Relaxed structures: P3221 SiO2(10-10) on P21/m HfSe3(001)

3 cells of SiO2(10-10) on 4 of HfSe3(001), with [0001] along [100]; the film is strained by +1.8% and −0.1% in the plane and −0.3% along its normal. The learned potential PET-MAD placed the film on the substrate, for up to three pairs of terminations. DFT then relaxed up to 6 Å on each side of the interface, with the rest of the substrate held and the rest of the film rigid, and the same atoms of each slab alone.

The interface (24 Hf, 90 O, 72 Se and 45 Si atoms), relaxed in r2SCAN+rVV10:
231
Lattice="0 5.3766 0 -14.8921 0 0 0 0 61.44" pbc="T T F"
Se -13.968 2.143 6.744
Se -10.245 2.143 6.744
Se -6.521 2.143 6.744
Se -2.799 2.143 6.744
Se -13.96 5.163 6.723
Se -10.237 5.163 6.723
Se -6.514 5.163 6.723
Se -2.791 5.163 6.723
Hf -12.102 0.96 8.344
Hf -8.38 0.96 8.344
Hf -4.657 0.96 8.344
Hf -0.933 0.96 8.344
Se -12.1 3.65 9.334
Se -8.377 3.65 9.334
Se -4.654 3.65 9.334
Se -0.93 3.65 9.334
Se -13.963 0.956 10.314
Se -10.239 0.956 10.314
Se -6.516 0.956 10.314
Se -2.793 0.956 10.314
Hf -13.961 3.645 11.301
Hf -10.238 3.645 11.301
Hf -6.515 3.645 11.301
Hf -2.792 3.645 11.301
Se -12.1 2.452 12.899
Se -8.377 2.452 12.899
Se -4.654 2.452 12.899
Se -0.931 2.452 12.899
Se -12.1 4.816 12.931
Se -8.377 4.816 12.931
Se -4.654 4.816 12.931
Se -0.931 4.816 12.931
Se -13.961 1.014 16.141
Se -10.238 1.014 16.141
Se -6.515 1.014 16.141
Se -2.792 1.014 16.141
Se -13.961 3.378 16.174
Se -10.238 3.378 16.174
Se -6.515 3.378 16.174
Se -2.792 3.378 16.174
Hf -12.1 2.184 17.771
Hf -8.377 2.184 17.771
Hf -4.654 2.184 17.771
Hf -0.931 2.184 17.771
Se -12.1 4.875 18.75
Se -8.377 4.875 18.75
Se -4.654 4.875 18.75
Se -0.931 4.875 18.75
Se -13.961 2.185 19.738
Se -10.238 2.185 19.738
Se -6.515 2.185 19.738
Se -2.792 2.185 19.738
Hf -13.961 4.876 20.716
Hf -10.238 4.876 20.716
Hf -6.515 4.876 20.716
Hf -2.792 4.876 20.716
Se -12.1 0.67 22.346
Se -8.377 0.67 22.346
Se -4.654 0.67 22.346
Se -0.931 0.67 22.346
Se -12.1 3.683 22.314
Se -8.377 3.683 22.314
Se -4.654 3.683 22.314
Se -0.931 3.683 22.314
Se -13.961 2.244 25.557
Se -10.238 2.244 25.557
Se -6.515 2.244 25.557
Se -2.792 2.244 25.557
Se -13.961 4.609 25.589
Se -10.238 4.609 25.589
Se -6.515 4.609 25.589
Se -2.792 4.609 25.589
Hf -12.1 3.415 27.186
Hf -8.377 3.415 27.186
Hf -4.654 3.415 27.186
Hf -0.931 3.415 27.186
Se -12.029 0.713 28.028
Se -0.972 0.741 28.065
Se -8.36 0.772 28.189
Se -4.586 0.765 28.173
Se -13.991 3.357 29.107
Se -10.23 3.442 29.18
Se -2.795 3.46 29.245
Se -6.529 3.524 29.27
Hf -13.894 0.655 29.888
Hf -10.364 0.8 30.143
Hf -6.408 0.971 30.12
Hf -2.607 0.848 30.19
Se -12.096 4.864 31.546
Se -0.747 5.071 31.535
Se -4.549 0.005 31.615
Se -8.33 5.273 31.625
Se -12.516 1.798 31.72
Se -9.375 1.839 32.524
Se -1.331 1.994 32.777
Se -5.665 2.237 32.751
O -6.939 3.323 33.743
O -2.299 3.354 33.781
O -11.858 3.3 33.898
O -13.762 5.3 34.193
O -3.761 0.019 34.502
Si -9.904 0.827 34.64
Si -0.097 0.868 34.596
Si -5.042 0.959 34.639
O -8.84 4.998 34.589
Si -12.429 4.453 34.778
Si -7.385 4.324 34.91
Si -2.518 4.423 34.938
O -11.365 0.328 34.964
O -6.333 0.156 35.1
O -1.25 5.367 35.263
O -14.607 2.091 35.565
O -9.52 2.05 35.593
O -4.776 2.15 35.671
O -12.87 3.943 36.288
O -7.577 3.639 36.363
O -2.858 3.771 36.381
Si -13.716 2.667 36.806
Si -8.675 2.565 36.866
Si -3.816 2.589 36.893
O -7.88 1.295 37.433
O -2.936 1.347 37.415
O -12.819 1.455 37.407
O -4.787 3.137 38.047
O -14.71 3.178 37.983
O -9.674 3.197 37.964
O -10.837 0.107 38.562
O -5.847 0.122 38.573
O -0.894 0.126 38.58
Si -7.314 0.737 38.824
Si -12.303 0.769 38.78
Si -2.361 0.751 38.804
Si -14.769 4.352 39.099
Si -9.805 4.352 39.099
Si -4.841 4.352 39.099
O -13.304 4.987 39.332
O -8.34 4.987 39.332
O -3.376 4.987 39.332
O -12.218 1.95 39.887
O -7.254 1.95 39.887
O -2.29 1.95 39.887
O -10.34 3.738 40.49
O -5.376 3.738 40.49
O -0.412 3.738 40.49
Si -11.282 2.552 41.054
Si -6.318 2.552 41.054
Si -1.354 2.552 41.054
O -10.346 1.361 41.619
O -5.382 1.361 41.619
O -0.418 1.361 41.619
O -12.216 3.156 42.221
O -7.252 3.156 42.221
O -2.288 3.156 42.221
O -13.305 0.117 42.78
O -8.341 0.117 42.78
O -3.377 0.117 42.78
Si -14.771 0.752 43.012
Si -9.807 0.752 43.012
Si -4.843 0.752 43.012
Si -12.287 4.352 43.308
Si -7.323 4.352 43.308
Si -2.359 4.352 43.308
O -10.822 4.987 43.541
O -5.858 4.987 43.541
O -0.894 4.987 43.541
O -14.7 1.95 44.097
O -9.736 1.95 44.097
O -4.772 1.95 44.097
O -12.822 3.738 44.7
O -7.858 3.738 44.7
O -2.894 3.738 44.7
Si -13.764 2.552 45.263
Si -8.8 2.552 45.263
Si -3.836 2.552 45.263
O -12.828 1.361 45.828
O -7.864 1.361 45.828
O -2.9 1.361 45.828
O -14.698 3.156 46.43
O -9.734 3.156 46.43
O -4.77 3.156 46.43
O -10.823 0.117 46.989
O -5.859 0.117 46.989
O -0.895 0.117 46.989
Si -12.289 0.752 47.221
Si -7.325 0.752 47.221
Si -2.361 0.752 47.221
Si -14.769 4.352 47.517
Si -9.805 4.352 47.517
Si -4.841 4.352 47.517
O -13.304 4.987 47.751
O -8.34 4.987 47.751
O -3.376 4.987 47.751
O -12.218 1.95 48.306
O -7.254 1.95 48.306
O -2.29 1.95 48.306
O -10.336 3.736 48.912
O -5.372 3.736 48.912
O -0.408 3.736 48.912
Si -11.276 2.546 49.469
Si -6.311 2.546 49.469
Si -1.347 2.546 49.469
O -10.344 1.355 50.043
O -5.38 1.355 50.043
O -0.415 1.355 50.043
O -12.21 3.131 50.646
O -7.245 3.131 50.646
O -2.281 3.131 50.646
O -13.35 0.059 51.214
O -8.386 0.059 51.214
O -3.422 0.059 51.214
Si -14.8 0.729 51.438
Si -9.835 0.729 51.438
Si -4.871 0.729 51.438
Si -12.311 4.317 51.74
Si -7.347 4.317 51.74
Si -2.383 4.317 51.74
O -10.877 5.005 51.981
O -5.913 5.005 51.981
O -0.949 5.005 51.981
O -14.649 1.936 52.52
O -9.685 1.936 52.52
O -4.721 1.936 52.52
O -12.815 3.663 53.132
O -7.85 3.663 53.132
O -2.886 3.663 53.132
Si -13.485 2.281 53.591
Si -8.521 2.281 53.591
Si -3.557 2.281 53.591
O -13.053 1.407 54.741
O -8.089 1.407 54.741
O -3.125 1.407 54.741

The strained slab of P3221 SiO2(10-10) alone (90 O and 45 Si atoms), relaxed in r2SCAN+rVV10:
135
Lattice="0 5.3766 0 -14.8921 0 0 0 0 34.56" pbc="T T F"
O -12.274 2.889 6.934
O -3.52 3.316 6.911
O -4.144 0.55 7.409
O -6.524 2.663 7.35
O -8.791 4.612 7.407
O -13.897 5.102 7.475
Si -12.613 4.062 7.85
Si -3.281 4.55 7.796
Si -5.48 1.355 7.87
O -1.685 5.252 7.897
O -6.51 0.052 7.995
Si -7.253 4.009 7.969
Si -9.85 0.199 8.099
Si -0.255 0.418 8.113
O -11.343 5.158 8.156
O -9.517 1.566 8.844
O -14.881 1.672 9.046
O -5.113 1.901 9.323
O -7.82 3.586 9.447
O -13.079 3.677 9.398
O -3.39 4.024 9.419
Si -8.752 2.428 10.066
Si -13.854 2.456 10.082
Si -3.921 2.644 10.098
O -12.83 1.342 10.649
O -2.819 1.533 10.621
O -7.858 1.274 10.69
O -9.715 3.161 11.16
O -14.725 3.102 11.278
O -4.756 3.058 11.414
O -10.823 0.089 11.796
O -5.845 0.087 11.806
O -0.905 0.086 11.779
Si -12.29 0.738 12.041
Si -2.378 0.773 11.996
Si -7.288 0.717 12.077
Si -14.761 4.334 12.341
Si -9.797 4.334 12.341
Si -4.833 4.334 12.341
O -13.296 4.969 12.575
O -8.332 4.969 12.575
O -3.368 4.969 12.575
O -12.21 1.932 13.13
O -7.246 1.932 13.13
O -2.282 1.932 13.13
O -10.332 3.72 13.733
O -5.368 3.72 13.733
O -0.404 3.72 13.733
Si -11.274 2.534 14.297
Si -6.31 2.534 14.297
Si -1.346 2.534 14.297
O -10.338 1.343 14.862
O -5.374 1.343 14.862
O -0.41 1.343 14.862
O -12.208 3.139 15.463
O -7.244 3.139 15.463
O -2.28 3.139 15.463
O -13.298 0.099 16.023
O -8.334 0.099 16.023
O -3.369 0.099 16.023
Si -14.763 0.734 16.255
Si -9.799 0.734 16.255
Si -4.835 0.734 16.255
Si -12.279 4.334 16.551
Si -7.315 4.334 16.551
Si -2.351 4.334 16.551
O -10.814 4.969 16.784
O -5.85 4.969 16.784
O -0.886 4.969 16.784
O -14.692 1.932 17.34
O -9.728 1.932 17.34
O -4.764 1.932 17.34
O -12.814 3.72 17.943
O -7.85 3.72 17.943
O -2.886 3.72 17.943
Si -13.756 2.534 18.506
Si -8.792 2.534 18.506
Si -3.828 2.534 18.506
O -12.82 1.343 19.071
O -7.856 1.343 19.071
O -2.892 1.343 19.071
O -14.69 3.139 19.673
O -9.726 3.139 19.673
O -4.762 3.139 19.673
O -10.816 0.099 20.232
O -5.852 0.099 20.232
O -0.887 0.099 20.232
Si -12.281 0.734 20.464
Si -7.317 0.734 20.464
Si -2.353 0.734 20.464
Si -14.761 4.334 20.76
Si -9.797 4.334 20.76
Si -4.833 4.334 20.76
O -13.296 4.969 20.994
O -8.332 4.969 20.994
O -3.368 4.969 20.994
O -12.21 1.932 21.549
O -7.246 1.932 21.549
O -2.282 1.932 21.549
O -10.329 3.718 22.155
O -5.365 3.718 22.155
O -0.401 3.718 22.155
Si -11.268 2.528 22.712
Si -6.304 2.528 22.712
Si -1.34 2.528 22.712
O -10.336 1.337 23.286
O -5.372 1.337 23.286
O -0.408 1.337 23.286
O -12.202 3.114 23.889
O -7.238 3.114 23.889
O -2.274 3.114 23.889
O -13.342 0.041 24.457
O -8.378 0.041 24.457
O -3.414 0.041 24.457
Si -14.792 0.711 24.68
Si -9.828 0.711 24.68
Si -4.864 0.711 24.68
Si -12.304 4.299 24.983
Si -7.34 4.299 24.983
Si -2.376 4.299 24.983
O -10.869 4.987 25.224
O -5.905 4.987 25.224
O -0.941 4.987 25.224
O -14.641 1.918 25.763
O -9.677 1.918 25.763
O -4.713 1.918 25.763
O -12.807 3.645 26.374
O -7.843 3.645 26.374
O -2.879 3.645 26.374
Si -13.477 2.263 26.834
Si -8.514 2.263 26.834
Si -3.549 2.263 26.834
O -13.046 1.389 27.984
O -8.082 1.389 27.984
O -3.118 1.389 27.984

The interface (24 Hf, 90 O, 72 Se and 45 Si atoms), relaxed in r2SCAN+rVV10:
231
Lattice="0 5.3766 0 -14.8921 0 0 0 0 60.48" pbc="T T F"
Se -13.96 5.163 6.649
Se -10.237 5.163 6.649
Se -6.514 5.163 6.649
Se -2.791 5.163 6.649
Se -13.968 2.143 6.67
Se -10.245 2.143 6.67
Se -6.521 2.143 6.67
Se -2.799 2.143 6.67
Hf -12.102 0.96 8.27
Hf -8.38 0.96 8.27
Hf -4.657 0.96 8.27
Hf -0.933 0.96 8.27
Se -12.1 3.65 9.26
Se -8.377 3.65 9.26
Se -4.654 3.65 9.26
Se -0.93 3.65 9.26
Se -13.963 0.956 10.24
Se -10.239 0.956 10.24
Se -6.516 0.956 10.24
Se -2.793 0.956 10.24
Hf -13.961 3.645 11.227
Hf -10.238 3.645 11.227
Hf -6.515 3.645 11.227
Hf -2.792 3.645 11.227
Se -12.1 2.452 12.825
Se -8.377 2.452 12.825
Se -4.654 2.452 12.825
Se -0.931 2.452 12.825
Se -12.1 4.816 12.857
Se -8.377 4.816 12.857
Se -4.654 4.816 12.857
Se -0.931 4.816 12.857
Se -13.961 1.014 16.067
Se -10.238 1.014 16.067
Se -6.515 1.014 16.067
Se -2.792 1.014 16.067
Se -13.961 3.378 16.099
Se -10.238 3.378 16.099
Se -6.515 3.378 16.099
Se -2.792 3.378 16.099
Hf -12.1 2.184 17.697
Hf -8.377 2.184 17.697
Hf -4.654 2.184 17.697
Hf -0.931 2.184 17.697
Se -12.1 4.875 18.676
Se -8.377 4.875 18.676
Se -4.654 4.875 18.676
Se -0.931 4.875 18.676
Se -13.961 2.185 19.663
Se -10.238 2.185 19.663
Se -6.515 2.185 19.663
Se -2.792 2.185 19.663
Hf -13.961 4.876 20.642
Hf -10.238 4.876 20.642
Hf -6.515 4.876 20.642
Hf -2.792 4.876 20.642
Se -12.1 3.683 22.24
Se -8.377 3.683 22.24
Se -4.654 3.683 22.24
Se -0.931 3.683 22.24
Se -12.1 0.67 22.272
Se -8.377 0.67 22.272
Se -4.654 0.67 22.272
Se -0.931 0.67 22.272
Se -13.961 2.244 25.483
Se -10.238 2.244 25.483
Se -6.515 2.244 25.483
Se -2.792 2.244 25.483
Se -13.961 4.609 25.515
Se -10.238 4.609 25.515
Se -6.515 4.609 25.515
Se -2.792 4.609 25.515
Hf -12.1 3.415 27.112
Hf -8.377 3.415 27.112
Hf -4.654 3.415 27.112
Hf -0.931 3.415 27.112
Se -8.404 0.747 28.041
Se -12.108 0.713 28.133
Se -4.621 0.716 28.056
Se -0.914 0.724 28.127
Se -6.513 3.419 29.039
Se -13.951 3.422 29.121
Se -10.238 3.425 29.085
Se -2.789 3.408 29.091
Hf -6.553 0.744 29.964
Hf -13.953 0.731 30.113
Hf -10.187 0.75 30.095
Hf -2.825 0.7 30.053
Se -4.694 1.905 31.532
Se -8.257 4.85 31.491
Se -1.008 1.922 31.598
Se -12.14 1.972 31.601
Se -8.35 1.816 31.737
Se -4.748 4.925 31.707
Se -0.888 4.953 31.858
Se -11.824 5.046 32.024
O -9.772 3.359 33.504
O -13.927 3.324 33.713
O -3.748 3.26 34.085
Si -14.854 4.425 34.233
Si -10.412 4.58 34.171
Si -4.759 4.386 34.299
O -14.389 0.564 34.526
O -9.617 0.565 34.51
O -4.434 0.564 34.54
O -6.216 4.053 34.936
O -1.248 4.101 35.15
O -11.497 4.318 35.333
O -7.537 1.849 35.576
O -12.396 1.823 35.75
Si -13.866 1.2 35.926
Si -3.957 1.244 35.937
Si -9.013 1.253 35.858
O -2.444 1.772 35.87
Si -6.491 2.953 36.125
Si -11.457 3.004 36.299
Si -1.438 2.95 36.288
O -9.953 2.438 36.423
O -14.876 2.293 36.549
O -5.069 2.276 36.501
O -8.935 0.089 36.985
O -13.797 5.318 36.955
O -3.936 5.351 36.972
O -7.07 3.671 37.449
O -1.988 3.648 37.632
O -11.95 3.542 37.734
Si -7.986 4.826 38.124
Si -12.893 4.782 38.175
Si -2.985 4.808 38.156
O -11.981 0.624 38.712
O -7.029 0.616 38.714
O -2.08 0.647 38.716
O -13.864 4.212 39.316
O -8.9 4.212 39.316
O -3.936 4.212 39.316
O -9.989 1.875 39.875
O -5.025 1.875 39.875
O -0.061 1.875 39.875
Si -11.455 1.24 40.107
Si -6.491 1.24 40.107
Si -1.527 1.24 40.107
Si -13.935 3.016 40.403
Si -8.971 3.016 40.403
Si -4.007 3.016 40.403
O -12.47 2.382 40.636
O -7.506 2.382 40.636
O -2.542 2.382 40.636
O -11.384 0.042 41.192
O -6.42 0.042 41.192
O -1.456 0.042 41.192
O -14.47 3.63 41.795
O -9.506 3.63 41.795
O -4.542 3.63 41.795
Si -10.448 4.816 42.358
Si -5.484 4.816 42.358
Si -0.52 4.816 42.358
O -14.476 0.631 42.923
O -9.512 0.631 42.923
O -4.548 0.631 42.923
O -11.382 4.212 43.525
O -6.418 4.212 43.525
O -1.454 4.212 43.525
O -12.472 1.875 44.084
O -7.507 1.875 44.084
O -2.543 1.875 44.084
Si -13.937 1.24 44.316
Si -8.973 1.24 44.316
Si -4.009 1.24 44.316
Si -11.453 3.016 44.612
Si -6.489 3.016 44.612
Si -1.525 3.016 44.612
O -9.988 2.382 44.846
O -5.024 2.382 44.846
O -0.06 2.382 44.846
O -13.866 0.042 45.401
O -8.902 0.042 45.401
O -3.938 0.042 45.401
O -11.988 3.63 46.004
O -7.024 3.63 46.004
O -2.06 3.63 46.004
Si -12.93 4.816 46.568
Si -7.966 4.816 46.568
Si -3.002 4.816 46.568
O -11.994 0.631 47.133
O -7.03 0.631 47.133
O -2.066 0.631 47.133
O -13.864 4.212 47.734
O -8.9 4.212 47.734
O -3.936 4.212 47.734
O -9.989 1.875 48.294
O -5.025 1.875 48.294
O -0.061 1.875 48.294
Si -11.455 1.24 48.526
Si -6.491 1.24 48.526
Si -1.527 1.24 48.526
Si -13.934 3.025 48.824
Si -8.97 3.025 48.824
Si -4.006 3.025 48.824
O -12.475 2.372 49.074
O -7.511 2.372 49.074
O -2.547 2.372 49.074
O -11.414 0.015 49.589
O -6.45 0.015 49.589
O -1.486 0.015 49.589
O -14.428 3.698 50.203
O -9.464 3.698 50.203
O -4.5 3.698 50.203
Si -10.469 4.823 50.772
Si -5.505 4.823 50.772
Si -0.541 4.823 50.772
O -14.743 0.723 51.447
O -9.779 0.723 51.447
O -4.815 0.723 51.447
O -11.41 4.049 51.866
O -6.446 4.049 51.866
O -1.482 4.049 51.866
O -13.12 2.246 52.717
O -8.155 2.246 52.717
O -3.191 2.246 52.717
Si -11.676 2.804 52.784
Si -6.712 2.804 52.784
Si -1.748 2.804 52.784
Si -14.232 1.029 53.01
Si -9.268 1.029 53.01
Si -4.304 1.029 53.01
O -10.553 2.019 53.539
O -5.589 2.019 53.539
O -0.625 2.019 53.539
O -13.786 5.184 53.814
O -8.822 5.184 53.814
O -3.858 5.184 53.814

The strained slab of P3221 SiO2(10-10) alone (90 O and 45 Si atoms), relaxed in r2SCAN+rVV10:
135
Lattice="0 5.3766 0 -14.8921 0 0 0 0 34.56" pbc="T T F"
O -9.597 3.539 7.084
O -14.372 3.416 7.306
O -4.327 3.364 7.415
Si -10.109 4.522 8.106
Si -5.009 4.441 8.224
Si -0.1 4.472 8.188
O -4.49 0.548 8.522
O -14.421 0.554 8.52
O -9.469 0.558 8.516
O -11.303 4.232 9.162
O -6.316 4.196 9.15
O -1.362 4.222 9.172
O -12.467 1.892 9.689
O -7.515 1.885 9.682
O -2.539 1.888 9.705
Si -13.912 1.224 9.899
Si -8.96 1.216 9.9
Si -3.983 1.221 9.902
Si -11.44 3.005 10.222
Si -6.478 2.983 10.227
Si -1.507 2.997 10.235
O -9.984 2.344 10.435
O -5.029 2.315 10.466
O -0.052 2.336 10.454
O -13.813 0.025 10.994
O -8.86 0.027 11
O -3.883 0.013 10.989
O -11.949 3.62 11.624
O -6.995 3.619 11.616
O -2.015 3.618 11.635
Si -12.886 4.817 12.177
Si -7.925 4.817 12.177
Si -2.956 4.815 12.178
O -11.952 0.633 12.743
O -6.988 0.631 12.742
O -2.027 0.636 12.743
O -13.823 4.217 13.345
O -8.859 4.217 13.345
O -3.895 4.217 13.345
O -9.949 1.88 13.905
O -4.985 1.88 13.905
O -0.021 1.88 13.905
Si -11.414 1.245 14.137
Si -6.45 1.245 14.137
Si -1.486 1.245 14.137
Si -13.895 3.021 14.432
Si -8.931 3.021 14.432
Si -3.966 3.021 14.432
O -12.43 2.387 14.666
O -7.466 2.387 14.666
O -2.502 2.387 14.666
O -11.343 0.047 15.221
O -6.379 0.047 15.221
O -1.415 0.047 15.221
O -14.429 3.635 15.824
O -9.465 3.635 15.824
O -4.501 3.635 15.824
Si -10.408 4.822 16.388
Si -5.444 4.822 16.388
Si -0.479 4.822 16.388
O -14.435 0.636 16.953
O -9.471 0.636 16.953
O -4.507 0.636 16.953
O -11.341 4.217 17.554
O -6.377 4.217 17.554
O -1.413 4.217 17.554
O -12.431 1.88 18.114
O -7.467 1.88 18.114
O -2.503 1.88 18.114
Si -13.896 1.245 18.346
Si -8.932 1.245 18.346
Si -3.968 1.245 18.346
Si -11.412 3.021 18.642
Si -6.448 3.021 18.642
Si -1.484 3.021 18.642
O -9.948 2.387 18.875
O -4.984 2.387 18.875
O -0.019 2.387 18.875
O -13.825 0.047 19.431
O -8.861 0.047 19.431
O -3.897 0.047 19.431
O -11.947 3.635 20.034
O -6.983 3.635 20.034
O -2.019 3.635 20.034
Si -12.889 4.822 20.597
Si -7.926 4.822 20.597
Si -2.961 4.822 20.597
O -11.954 0.636 21.162
O -6.989 0.636 21.162
O -2.025 0.636 21.162
O -13.823 4.217 21.764
O -8.859 4.217 21.764
O -3.895 4.217 21.764
O -9.949 1.88 22.323
O -4.985 1.88 22.323
O -0.021 1.88 22.323
Si -11.414 1.245 22.555
Si -6.45 1.245 22.555
Si -1.486 1.245 22.555
Si -13.893 3.03 22.854
Si -8.929 3.03 22.854
Si -3.965 3.03 22.854
O -12.434 2.377 23.104
O -7.47 2.377 23.104
O -2.506 2.377 23.104
O -11.374 0.02 23.619
O -6.41 0.02 23.619
O -1.446 0.02 23.619
O -14.388 3.703 24.233
O -9.424 3.703 24.233
O -4.46 3.703 24.233
Si -10.428 4.828 24.801
Si -5.464 4.828 24.801
Si -0.5 4.828 24.801
O -14.702 0.729 25.477
O -9.738 0.729 25.477
O -4.774 0.729 25.477
O -11.369 4.054 25.896
O -6.405 4.054 25.896
O -1.441 4.054 25.896
O -13.079 2.251 26.747
O -8.115 2.251 26.747
O -3.151 2.251 26.747
Si -11.636 2.809 26.813
Si -6.671 2.809 26.813
Si -1.707 2.809 26.813
Si -14.192 1.034 27.04
Si -9.228 1.034 27.04
Si -4.264 1.034 27.04
O -10.513 2.024 27.568
O -5.549 2.024 27.568
O -0.585 2.024 27.568
O -13.745 5.189 27.844
O -8.781 5.189 27.844
O -3.817 5.189 27.844
